Relaxed structures from a DFT study of the reaction N-H* + Si(nPr)Cl3 → N-Si(nPr)Cl2* + HCl (first ligand exchange) on β-Si3N4(0001) with 6.0 NH2 and 6.0 NH per nm²

They can include metastable forms and reference structures, such as a clean host or a free molecule. Learned potentials proposed many of the starting structures, and made any amorphous part.

A slab (C3Cl3H52N69Si46), relaxed in r2SCAN+rVV10 with the first 60 atoms held:
173
Lattice="13.1581 0 0 -6.5791 11.3953 0 0 0 30" pbc="T T F"
H 10.907 0.976 6
H 6.859 1.361 6
H 1.971 1.461 6
H 4.328 4.775 6
H 0.28 5.159 6
H 8.55 5.26 6
H -2.251 8.573 6
H 6.859 8.958 6
H 1.971 9.058 6
H 4.546 1.866 6.36
H -0.657 2.727 6.36
H 9.269 3.005 6.359
H -2.033 5.664 6.36
H 5.922 6.525 6.36
H 2.689 6.803 6.359
H 4.546 9.463 6.36
H -0.657 10.323 6.36
H -3.89 10.602 6.359
N 8.772 0 7.197
Si 10.487 0.212 7.197
Si 7.731 1.379 7.197
Si 1.52 2.207 7.197
N -0.203 2.392 7.197
N 4.609 2.426 7.197
N 8.752 2.779 7.197
N 2.193 3.798 7.197
Si 3.908 4.011 7.197
Si 1.152 5.177 7.197
Si 8.099 6.006 7.197
N -1.97 6.225 7.197
N 6.376 6.191 7.197
N 2.173 6.577 7.197
N -4.386 7.597 7.197
Si -2.672 7.809 7.197
Si 7.731 8.975 7.197
Si 1.52 9.804 7.197
N -0.203 9.989 7.197
N 4.609 10.023 7.197
N -4.406 10.375 7.197
N 4.386 0 8.649
N 10.985 1.02 8.649
N 1.97 1.372 8.649
N 6.783 1.406 8.649
Si 5.059 1.591 8.649
Si -1.152 2.42 8.649
Si 9.251 3.586 8.649
N -2.193 3.799 8.649
N 4.406 4.818 8.649
N 0.203 5.205 8.649
N 8.549 5.171 8.649
Si -1.52 5.389 8.649
Si 5.427 6.218 8.649
Si 2.672 7.384 8.649
N 4.386 7.597 8.649
N -2.173 8.617 8.649
N 1.97 8.969 8.649
N 6.782 9.003 8.649
Si 5.059 9.188 8.649
Si -1.152 10.017 8.649
Si -3.908 11.183 8.649
N 8.772 0.001 10.13
Si 10.493 0.2 10.101
Si 7.738 1.39 10.101
Si 1.506 2.208 10.101
N -0.219 2.392 10.094
N 4.618 2.413 10.096
N 8.759 2.793 10.095
N 2.193 3.798 10.13
Si 3.914 3.999 10.102
Si 1.159 5.189 10.102
Si 8.084 6.006 10.102
N -1.961 6.212 10.094
N 6.36 6.19 10.095
N 2.181 6.591 10.095
N -4.386 7.597 10.131
Si -2.665 7.797 10.101
Si 7.739 8.987 10.102
Si 1.506 9.805 10.101
N -0.219 9.989 10.095
N 4.618 10.01 10.094
N -4.397 10.389 10.095
N 10.99 1.004 11.554
N 1.953 1.377 11.556
N 6.795 1.418 11.557
Si 5.076 1.587 11.558
Si -1.164 2.409 11.554
Si 9.246 3.603 11.556
N -2.194 3.799 11.647
N 4.411 4.8 11.557
N 0.216 5.217 11.556
N 8.53 5.175 11.557
Si -1.503 5.385 11.555
Si 5.415 6.207 11.557
Si 2.666 7.401 11.557
N 4.386 7.598 11.649
N -2.169 8.6 11.556
N 1.953 8.975 11.553
N 6.796 9.015 11.556
Si 5.077 9.184 11.555
Si -1.162 10.004 11.557
Si -3.912 11.199 11.557
N 4.387 0 11.654
N -0.16 2.421 12.936
N 4.566 2.453 12.942
N 8.754 2.726 12.938
N -2.018 6.249 12.937
N 6.42 6.217 12.939
N 2.17 6.526 12.937
N -0.154 10.011 12.939
N 4.57 10.052 12.937
N -4.404 10.32 12.939
Si 10.481 0.228 13.018
Si 7.729 1.361 13.015
Si 1.533 2.211 13.017
Si 3.897 4.026 13.022
Si 1.144 5.162 13.021
Si 8.114 6.006 13.02
Si -2.685 7.82 13.015
Si 7.722 8.959 13.02
Si 1.543 9.806 13.018
N 8.777 0 13.175
N 2.192 3.798 13.183
N 8.77 7.596 13.184
H 4.14 1.821 13.62
H 9.512 2.68 13.619
H -0.502 3.094 13.622
H -2.43 5.616 13.621
H 2.919 6.494 13.627
H 6.079 6.893 13.622
H 4.154 9.416 13.616
H -3.652 10.281 13.625
H -0.493 10.689 13.621
N 10.912 1.128 14.43
N 6.738 1.29 14.436
N 2.089 1.376 14.423
N 4.335 4.926 14.43
N 0.145 5.093 14.431
N 8.676 5.175 14.428
N -2.233 8.718 14.427
N 6.723 8.89 14.429
N 2.112 8.987 14.42
H -1.242 8.884 14.541
H 1.773 0.426 14.558
H 11.89 1.329 14.579
H 6.085 2.05 14.57
H 8.369 4.223 14.561
H 5.313 5.133 14.57
H -0.515 5.845 14.57
H 1.813 8.047 14.625
H 6.058 9.636 14.57
H 10.464 0.811 15.278
H 7.275 1.118 15.278
H 2.034 1.911 15.278
H 3.895 4.614 15.284
H 0.643 4.879 15.284
H 8.611 5.709 15.284
H -2.644 8.364 15.28
H 7.215 8.664 15.283
H 2.244 9.545 15.25
H 4.429 0.558 15.813
H -0.35 10.193 16.18
C 4.25 0.587 16.889
H -3.145 11.287 17.105
H 3.914 1.592 17.153
C -0.566 10.215 17.255
H -1.339 9.458 17.433
H 6.289 0.951 17.478
Cl 1.434 7.737 17.643
Cl 2.541 10.865 17.596
C 5.506 0.208 17.661
Si 0.959 9.664 18.125
H 5.31 0.23 18.737
Cl 0.757 9.778 20.152

A slab (C3Cl3H52N69Si46), relaxed in r2SCAN+rVV10 with the first 60 atoms held:
173
Lattice="13.1581 0 0 -6.5791 11.3953 0 0 0 30" pbc="T T F"
H 10.907 0.976 6
H 6.859 1.361 6
H 1.971 1.461 6
H 4.328 4.775 6
H 0.28 5.159 6
H 8.55 5.26 6
H -2.251 8.573 6
H 6.859 8.958 6
H 1.971 9.058 6
H 4.546 1.866 6.36
H -0.657 2.727 6.36
H 9.269 3.005 6.359
H -2.033 5.664 6.36
H 5.922 6.525 6.36
H 2.689 6.803 6.359
H 4.546 9.463 6.36
H -0.657 10.323 6.36
H -3.89 10.602 6.359
N 8.772 0 7.197
Si 10.487 0.212 7.197
Si 7.731 1.379 7.197
Si 1.52 2.207 7.197
N -0.203 2.392 7.197
N 4.609 2.426 7.197
N 8.752 2.779 7.197
N 2.193 3.798 7.197
Si 3.908 4.011 7.197
Si 1.152 5.177 7.197
Si 8.099 6.006 7.197
N -1.97 6.225 7.197
N 6.376 6.191 7.197
N 2.173 6.577 7.197
N -4.386 7.597 7.197
Si -2.672 7.809 7.197
Si 7.731 8.975 7.197
Si 1.52 9.804 7.197
N -0.203 9.989 7.197
N 4.609 10.023 7.197
N -4.406 10.375 7.197
N 4.386 0 8.649
N 10.985 1.02 8.649
N 1.97 1.372 8.649
N 6.783 1.406 8.649
Si 5.059 1.591 8.649
Si -1.152 2.42 8.649
Si 9.251 3.586 8.649
N -2.193 3.799 8.649
N 4.406 4.818 8.649
N 0.203 5.205 8.649
N 8.549 5.171 8.649
Si -1.52 5.389 8.649
Si 5.427 6.218 8.649
Si 2.672 7.384 8.649
N 4.386 7.597 8.649
N -2.173 8.617 8.649
N 1.97 8.969 8.649
N 6.782 9.003 8.649
Si 5.059 9.188 8.649
Si -1.152 10.017 8.649
Si -3.908 11.183 8.649
N 8.772 0.001 10.129
Si 10.493 0.2 10.101
Si 7.738 1.39 10.102
Si 1.506 2.208 10.101
N -0.218 2.392 10.094
N 4.618 2.412 10.096
N 8.758 2.793 10.095
N 2.194 3.798 10.131
Si 3.915 3.999 10.103
Si 1.159 5.189 10.102
Si 8.084 6.006 10.102
N -1.961 6.212 10.094
N 6.36 6.19 10.095
N 2.181 6.591 10.095
N -4.386 7.596 10.13
Si -2.665 7.797 10.101
Si 7.739 8.987 10.102
Si 1.506 9.805 10.1
N -0.219 9.989 10.095
N 4.618 10.01 10.094
N -4.397 10.389 10.095
N 10.991 1.004 11.554
N 1.952 1.376 11.555
N 6.796 1.417 11.558
Si 5.076 1.587 11.558
Si -1.164 2.41 11.554
Si 9.245 3.602 11.556
N -2.194 3.799 11.647
N 4.411 4.8 11.558
N 0.216 5.217 11.556
N 8.53 5.175 11.557
Si -1.503 5.385 11.556
Si 5.415 6.207 11.557
Si 2.667 7.401 11.557
N 4.386 7.598 11.649
N -2.168 8.599 11.556
N 1.953 8.974 11.552
N 6.796 9.016 11.556
Si 5.077 9.184 11.555
Si -1.162 10.004 11.557
Si -3.911 11.198 11.557
N 4.387 -0.001 11.654
N -0.16 2.423 12.935
N 4.567 2.452 12.943
N 8.754 2.726 12.939
N -2.018 6.25 12.937
N 6.42 6.217 12.94
N 2.171 6.525 12.937
N -0.153 10.011 12.939
N 4.57 10.053 12.937
N -4.404 10.32 12.938
Si 10.482 0.229 13.018
Si 7.729 1.36 13.018
Si 1.534 2.21 13.016
Si 3.898 4.026 13.022
Si 1.144 5.162 13.02
Si 8.114 6.006 13.021
Si -2.685 7.821 13.015
Si 7.722 8.959 13.02
Si 1.544 9.805 13.018
N 8.778 -0.001 13.18
N 2.193 3.798 13.183
N 8.77 7.596 13.184
H 4.143 1.821 13.622
H 9.512 2.679 13.619
H -0.5 3.097 13.619
H -2.432 5.617 13.621
H 2.92 6.493 13.627
H 6.079 6.892 13.623
H 4.155 9.416 13.617
H -3.652 10.281 13.624
H -0.493 10.687 13.622
N 10.915 1.132 14.426
N 6.739 1.287 14.439
N 2.088 1.375 14.422
N 4.335 4.925 14.432
N 0.145 5.091 14.43
N 8.678 5.176 14.428
N -2.234 8.719 14.426
N 6.724 8.891 14.429
N 2.112 8.983 14.418
H -1.244 8.884 14.543
H 1.771 0.426 14.558
H 11.893 1.337 14.572
H 6.086 2.048 14.578
H 8.372 4.223 14.562
H 5.314 5.13 14.572
H -0.517 5.841 14.567
H 1.814 8.043 14.621
H 6.058 9.637 14.57
H 2.247 9.539 15.249
H 10.47 0.816 15.277
H 7.277 1.111 15.278
H 2.034 1.91 15.277
H 3.896 4.607 15.285
H 0.643 4.88 15.283
H 8.611 5.71 15.284
H -2.65 8.37 15.279
H 7.215 8.666 15.283
H 4.416 0.527 15.797
H -0.359 10.184 16.189
C 4.228 0.556 16.871
H 3.869 1.556 17.126
H -3.153 11.241 17.085
C -0.554 10.225 17.269
H 6.255 0.969 17.464
H -1.297 9.447 17.481
Cl 2.53 10.995 17.489
C 5.487 0.212 17.654
Cl 1.55 7.832 17.684
Si 1.013 9.755 18.111
H 5.287 0.242 18.729
Cl 0.87 9.934 20.138

A slab (C3Cl3H52N69Si46), relaxed in r2SCAN+rVV10 with the first 60 atoms held:
173
Lattice="13.1581 0 0 -6.5791 11.3953 0 0 0 30" pbc="T T F"
H 10.907 0.976 6
H 6.859 1.361 6
H 1.971 1.461 6
H 4.328 4.775 6
H 0.28 5.159 6
H 8.55 5.26 6
H -2.251 8.573 6
H 6.859 8.958 6
H 1.971 9.058 6
H 4.546 1.866 6.36
H -0.657 2.727 6.36
H 9.269 3.005 6.359
H -2.033 5.664 6.36
H 5.922 6.525 6.36
H 2.689 6.803 6.359
H 4.546 9.463 6.36
H -0.657 10.323 6.36
H -3.89 10.602 6.359
N 8.772 0 7.197
Si 10.487 0.212 7.197
Si 7.731 1.379 7.197
Si 1.52 2.207 7.197
N -0.203 2.392 7.197
N 4.609 2.426 7.197
N 8.752 2.779 7.197
N 2.193 3.798 7.197
Si 3.908 4.011 7.197
Si 1.152 5.177 7.197
Si 8.099 6.006 7.197
N -1.97 6.225 7.197
N 6.376 6.191 7.197
N 2.173 6.577 7.197
N -4.386 7.597 7.197
Si -2.672 7.809 7.197
Si 7.731 8.975 7.197
Si 1.52 9.804 7.197
N -0.203 9.989 7.197
N 4.609 10.023 7.197
N -4.406 10.375 7.197
N 4.386 0 8.649
N 10.985 1.02 8.649
N 1.97 1.372 8.649
N 6.783 1.406 8.649
Si 5.059 1.591 8.649
Si -1.152 2.42 8.649
Si 9.251 3.586 8.649
N -2.193 3.799 8.649
N 4.406 4.818 8.649
N 0.203 5.205 8.649
N 8.549 5.171 8.649
Si -1.52 5.389 8.649
Si 5.427 6.218 8.649
Si 2.672 7.384 8.649
N 4.386 7.597 8.649
N -2.173 8.617 8.649
N 1.97 8.969 8.649
N 6.782 9.003 8.649
Si 5.059 9.188 8.649
Si -1.152 10.017 8.649
Si -3.908 11.183 8.649
N 8.772 0 10.13
Si 10.493 0.201 10.102
Si 7.738 1.39 10.102
Si 1.506 2.208 10.102
N -0.219 2.392 10.095
N 4.617 2.413 10.095
N 8.76 2.792 10.095
N 2.192 3.799 10.131
Si 3.914 3.999 10.102
Si 1.159 5.189 10.103
Si 8.085 6.006 10.102
N -1.962 6.211 10.095
N 6.36 6.19 10.095
N 2.181 6.591 10.095
N -4.385 7.597 10.13
Si -2.665 7.797 10.1
Si 7.738 8.987 10.102
Si 1.506 9.804 10.101
N -0.219 9.989 10.095
N 4.617 10.01 10.094
N -4.398 10.389 10.095
N 10.989 1.005 11.556
N 1.953 1.377 11.557
N 6.795 1.419 11.556
Si 5.075 1.586 11.556
Si -1.163 2.409 11.557
Si 9.246 3.602 11.556
N -2.193 3.799 11.649
N 4.411 4.8 11.555
N 0.216 5.22 11.559
N 8.53 5.175 11.556
Si -1.504 5.386 11.557
Si 5.415 6.207 11.556
Si 2.668 7.4 11.557
N 4.386 7.598 11.648
N -2.168 8.599 11.555
N 1.95 8.972 11.555
N 6.795 9.016 11.555
Si 5.076 9.185 11.555
Si -1.162 10.005 11.556
Si -3.913 11.198 11.557
N -2.193 11.394 11.65
N -0.157 2.42 12.938
N 4.563 2.45 12.937
N 8.753 2.727 12.939
N 6.419 6.217 12.938
N -2.022 6.251 12.939
N 2.18 6.522 12.941
N -0.156 10.016 12.941
N 4.567 10.053 12.936
N -4.408 10.322 12.938
Si 10.478 0.229 13.019
Si 7.724 1.364 13.018
Si 1.538 2.21 13.02
Si 3.899 4.023 13.018
Si 1.145 5.162 13.022
Si 8.113 6.006 13.019
Si -2.689 7.823 13.013
Si 7.719 8.96 13.02
Si 1.541 9.807 13.017
N 8.773 0.002 13.181
N 2.194 3.799 13.184
N 8.767 7.596 13.182
H 4.149 1.818 13.622
H 9.509 2.682 13.621
H -0.499 3.091 13.625
H -2.441 5.618 13.619
H 2.944 6.463 13.615
H 6.078 6.893 13.621
H 4.149 9.419 13.616
H -3.656 10.281 13.624
H -0.486 10.713 13.609
N 10.913 1.128 14.43
N 6.724 1.288 14.427
N 2.097 1.379 14.43
N 4.343 4.921 14.426
N 0.143 5.098 14.43
N 8.674 5.177 14.429
N -2.246 8.735 14.414
N 6.72 8.888 14.428
N 2.116 8.981 14.414
H -0.528 5.845 14.544
H -1.266 8.959 14.51
H 1.778 0.431 14.568
H 11.892 1.327 14.575
H 6.061 2.036 14.571
H 8.363 4.225 14.561
H 5.323 5.125 14.56
H 1.89 8.01 14.56
H 6.054 9.633 14.571
H 10.469 0.811 15.28
H 7.221 1.064 15.278
H 2.031 1.919 15.282
H 3.916 4.589 15.279
H 0.653 4.929 15.287
H 8.596 5.711 15.283
H -2.639 8.39 15.279
H 7.21 8.657 15.281
H 2.184 9.513 15.268
H 0.066 8.227 16.154
H -0.834 10.598 16.199
Cl 2.588 6.411 17.132
C -0.107 8.075 17.225
H -0.537 7.069 17.322
C -0.784 10.543 17.289
H -2.09 8.855 17.485
H 0.206 10.882 17.599
H -1.515 11.249 17.687
C -1.074 9.131 17.782
Cl 2.709 9.602 17.933
Si 1.544 7.918 18.037
H -1.069 9.103 18.876
Cl 1.321 7.466 20.016

A slab (C3Cl3H52N69Si46), relaxed in r2SCAN+rVV10 with the first 60 atoms held:
173
Lattice="13.1581 0 0 -6.5791 11.3953 0 0 0 30" pbc="T T F"
H 10.907 0.976 6
H 6.859 1.361 6
H 1.971 1.461 6
H 4.328 4.775 6
H 0.28 5.159 6
H 8.55 5.26 6
H -2.251 8.573 6
H 6.859 8.958 6
H 1.971 9.058 6
H 4.546 1.866 6.36
H -0.657 2.727 6.36
H 9.268 3.005 6.359
H -2.033 5.664 6.36
H 5.922 6.525 6.36
H 2.69 6.803 6.359
H 4.546 9.463 6.36
H -0.657 10.323 6.36
H -3.89 10.602 6.359
N 8.772 0 7.197
Si 10.487 0.212 7.197
Si 7.731 1.378 7.197
Si 1.52 2.207 7.197
N -0.203 2.392 7.197
N 4.609 2.426 7.197
N 8.752 2.779 7.197
N 2.193 3.798 7.197
Si 3.908 4.011 7.197
Si 1.152 5.177 7.197
Si 8.099 6.006 7.197
N -1.97 6.225 7.197
N 6.376 6.19 7.197
N 2.173 6.577 7.197
N -4.386 7.597 7.197
Si -2.672 7.809 7.197
Si 7.731 8.975 7.197
Si 1.52 9.804 7.197
N -0.203 9.989 7.197
N 4.609 10.023 7.197
N -4.406 10.375 7.197
N 4.386 0 8.649
N 10.985 1.02 8.649
N 1.97 1.372 8.649
N 6.782 1.406 8.649
Si 5.059 1.591 8.649
Si -1.152 2.42 8.649
Si 9.251 3.586 8.649
N -2.193 3.798 8.649
N 4.406 4.818 8.649
N 0.203 5.205 8.649
N 8.549 5.171 8.649
Si -1.52 5.39 8.649
Si 5.427 6.218 8.649
Si 2.672 7.384 8.649
N 4.386 7.597 8.649
N -2.173 8.617 8.649
N 1.97 8.969 8.649
N 6.782 9.003 8.649
Si 5.059 9.188 8.649
Si -1.152 10.017 8.649
Si -3.908 11.183 8.649
N 8.772 0.001 10.129
Si 10.493 0.201 10.102
Si 7.738 1.39 10.102
Si 1.506 2.208 10.102
N -0.219 2.392 10.095
N 4.616 2.413 10.095
N 8.758 2.793 10.095
N 2.193 3.798 10.131
Si 3.914 3.999 10.103
Si 1.159 5.189 10.102
Si 8.085 6.006 10.103
N -1.963 6.211 10.095
N 6.36 6.19 10.095
N 2.181 6.59 10.094
N -4.386 7.597 10.131
Si -2.665 7.797 10.101
Si 7.738 8.987 10.102
Si 1.506 9.805 10.101
N -0.219 9.989 10.095
N 4.618 10.011 10.095
N -4.398 10.389 10.096
N 10.989 1.003 11.556
N 1.952 1.376 11.557
N 6.793 1.418 11.555
Si 5.074 1.588 11.557
Si -1.164 2.408 11.556
Si 9.244 3.601 11.558
N 10.963 3.797 11.649
N 4.411 4.802 11.556
N 0.215 5.217 11.556
N 8.531 5.175 11.558
Si -1.505 5.383 11.555
Si 5.416 6.208 11.557
Si 2.668 7.401 11.555
N 4.387 7.598 11.649
N -2.168 8.6 11.556
N 1.953 8.974 11.552
N 6.796 9.019 11.558
Si 5.075 9.186 11.558
Si -1.161 10.005 11.557
Si -3.911 11.198 11.557
N 4.387 -0.001 11.652
N -0.158 2.42 12.939
N 4.56 2.454 12.937
N 8.749 2.726 12.941
N -2.02 6.246 12.936
N 6.421 6.219 12.939
N 2.173 6.524 12.935
N -0.155 10.011 12.94
N 4.564 10.052 12.94
N -4.402 10.32 12.941
Si 10.475 0.228 13.019
Si 7.721 1.361 13.019
Si 1.537 2.213 13.017
Si 3.896 4.028 13.02
Si 1.143 5.164 13.02
Si 8.115 6.007 13.021
Si -2.683 7.819 13.014
Si 7.723 8.959 13.021
Si 1.542 9.804 13.018
N 8.771 0 13.178
N 2.192 3.801 13.183
N -4.386 7.597 13.186
H 4.148 1.822 13.622
H 9.507 2.676 13.621
H -0.499 3.096 13.622
H -2.437 5.614 13.619
H 2.925 6.487 13.622
H 6.081 6.896 13.621
H 4.139 9.419 13.618
H -3.643 10.278 13.62
H -0.491 10.693 13.619
N 10.905 1.133 14.428
N 6.716 1.287 14.426
N 2.096 1.379 14.427
N 4.336 4.928 14.428
N 0.144 5.096 14.43
N 8.677 5.178 14.43
N -2.217 8.706 14.432
N 6.721 8.887 14.427
N 2.118 8.974 14.415
H -1.22 8.857 14.524
H 1.759 0.436 14.557
H 11.883 1.34 14.571
H 6.06 2.045 14.559
H 8.37 4.224 14.562
H 5.314 5.134 14.568
H -0.522 5.844 14.564
H 1.799 8.029 14.568
H 6.048 9.628 14.562
H 10.465 0.811 15.279
H 7.222 1.083 15.278
H 2.012 1.916 15.279
H 3.894 4.618 15.282
H 0.643 4.89 15.285
H 8.604 5.712 15.285
H -2.588 8.291 15.278
H 7.214 8.673 15.282
H 2.088 9.514 15.269
H -4.085 10.303 16.031
H -1.564 10.661 16.2
C -4.141 10.419 17.115
H 2.292 0.085 17.331
Cl 0.218 8.055 17.284
C -1.626 10.667 17.296
Cl 1.575 11.079 17.406
H -2.75 8.836 17.548
H -5.02 9.88 17.476
H 4.898 0.324 17.598
C -2.869 9.902 17.77
Si -0.059 9.965 17.96
H -2.95 9.976 18.858
Cl -0.083 9.913 20.001

A slab (C3Cl2H51N69Si46), relaxed in r2SCAN+rVV10 with the first 60 atoms held:
171
Lattice="13.1581 0 0 -6.5791 11.3953 0 0 0 30" pbc="T T F"
H 10.907 0.976 6
H 6.859 1.361 6
H 1.971 1.461 6
H 4.328 4.775 6
H 0.28 5.159 6
H 8.55 5.26 6
H -2.251 8.573 6
H 6.859 8.958 6
H 1.971 9.058 6
H 4.546 1.866 6.36
H -0.657 2.727 6.36
H 9.269 3.005 6.359
H -2.033 5.664 6.36
H 5.922 6.525 6.36
H 2.689 6.803 6.359
H 4.546 9.463 6.36
H -0.657 10.323 6.36
H -3.89 10.602 6.359
N 8.772 0 7.197
Si 10.487 0.212 7.197
Si 7.731 1.379 7.197
Si 1.52 2.207 7.197
N -0.203 2.392 7.197
N 4.609 2.426 7.197
N 8.752 2.779 7.197
N 2.193 3.798 7.197
Si 3.908 4.011 7.197
Si 1.152 5.177 7.197
Si 8.099 6.006 7.197
N -1.97 6.225 7.197
N 6.376 6.191 7.197
N 2.173 6.577 7.197
N -4.386 7.597 7.197
Si -2.672 7.809 7.197
Si 7.731 8.975 7.197
Si 1.52 9.804 7.197
N -0.203 9.989 7.197
N 4.609 10.023 7.197
N -4.406 10.375 7.197
N 4.386 0 8.649
N 10.985 1.02 8.649
N 1.97 1.372 8.649
N 6.783 1.406 8.649
Si 5.059 1.591 8.649
Si -1.152 2.42 8.649
Si 9.251 3.586 8.649
N -2.193 3.799 8.649
N 4.406 4.818 8.649
N 0.203 5.205 8.649
N 8.549 5.171 8.649
Si -1.52 5.389 8.649
Si 5.427 6.218 8.649
Si 2.672 7.384 8.649
N 4.386 7.597 8.649
N -2.173 8.617 8.649
N 1.97 8.969 8.649
N 6.782 9.003 8.649
Si 5.059 9.188 8.649
Si -1.152 10.017 8.649
Si -3.908 11.183 8.649
Si 10.492 0.201 10.102
Si 7.738 1.39 10.104
Si 1.505 2.209 10.101
N -0.22 2.393 10.094
N 4.618 2.414 10.094
N 8.762 2.79 10.094
N 2.192 3.8 10.13
Si 3.914 3.998 10.1
Si 1.158 5.189 10.103
Si 8.086 6.006 10.102
N -1.961 6.211 10.095
N 6.361 6.19 10.094
N 2.182 6.591 10.095
N -4.386 7.597 10.128
Si -2.665 7.797 10.101
Si 7.739 8.987 10.1
Si 1.504 9.802 10.106
N -0.219 9.987 10.095
N 4.614 10.008 10.095
N -4.4 10.39 10.092
N 2.192 11.392 10.133
N 4.383 0.003 11.639
N 10.99 1.001 11.556
N 1.951 1.379 11.555
N 6.797 1.421 11.557
Si 5.079 1.586 11.554
Si -1.165 2.408 11.556
Si 9.246 3.6 11.558
N -2.193 3.8 11.649
N 4.41 4.8 11.555
N 0.218 5.228 11.56
N 8.529 5.173 11.556
Si -1.505 5.388 11.559
Si 5.42 6.204 11.556
Si 2.673 7.4 11.551
N -2.17 8.601 11.551
N 1.941 8.966 11.572
N 6.794 9.017 11.553
Si 5.077 9.185 11.555
Si -1.169 10.008 11.553
Si -3.913 11.202 11.552
N 4.389 7.597 11.651
N -0.154 2.428 12.933
N 4.568 2.447 12.938
N 8.751 2.725 12.939
N 6.42 6.215 12.94
N -2.014 6.258 12.939
N 2.207 6.51 12.947
N -0.17 10.035 12.937
N 4.556 10.05 12.936
N -4.403 10.326 12.932
Si 10.474 0.233 13.025
Si 7.718 1.366 13.029
Si 1.538 2.207 13.02
Si 3.902 4.013 13.013
Si 1.144 5.156 13.023
Si 8.117 6.005 13.021
Si -2.687 7.829 13.016
Si 7.729 8.964 13.012
Si 1.517 9.825 13.026
N 8.77 0 13.184
N 2.196 3.798 13.181
N 8.767 7.595 13.171
H 4.16 1.814 13.625
H 9.502 2.686 13.628
H -0.504 3.089 13.625
H -2.419 5.627 13.629
H 3.015 6.36 13.557
H 6.088 6.9 13.619
H -3.644 10.272 13.612
H -0.521 10.703 13.623
H 4.206 9.42 13.651
H 1.903 7.885 14.107
N 10.925 1.138 14.418
N 6.73 1.283 14.437
N 2.1 1.379 14.426
N 4.332 4.927 14.419
N 0.153 5.112 14.433
N 8.678 5.181 14.429
N -2.276 8.749 14.412
N 1.96 8.876 14.414
N 6.736 8.907 14.423
H 11.905 1.341 14.546
H 1.8 0.425 14.563
H 6.069 2.024 14.613
H 8.368 4.233 14.586
H 5.313 5.127 14.56
H -0.502 5.868 14.578
H -1.302 8.945 14.585
H 6.102 9.678 14.577
H 10.492 0.82 15.274
H 7.209 0.992 15.279
H 2.046 1.911 15.283
H 3.9 4.593 15.27
H 0.638 4.877 15.288
H 8.662 5.724 15.281
H -2.723 8.439 15.264
H 7.235 8.674 15.271
H 4.512 7.615 15.396
Si 1.889 8.963 16.091
C 4.441 7.799 16.47
H 4.804 8.821 16.628
H 2.575 6.712 16.652
H 6.365 6.854 16.818
Cl 2.423 10.847 16.77
C 2.978 7.703 16.904
Cl -0.011 8.678 16.885
H 4.984 5.797 17.106
C 5.345 6.823 17.21
H 2.876 7.807 17.989
H 5.386 7.051 18.277
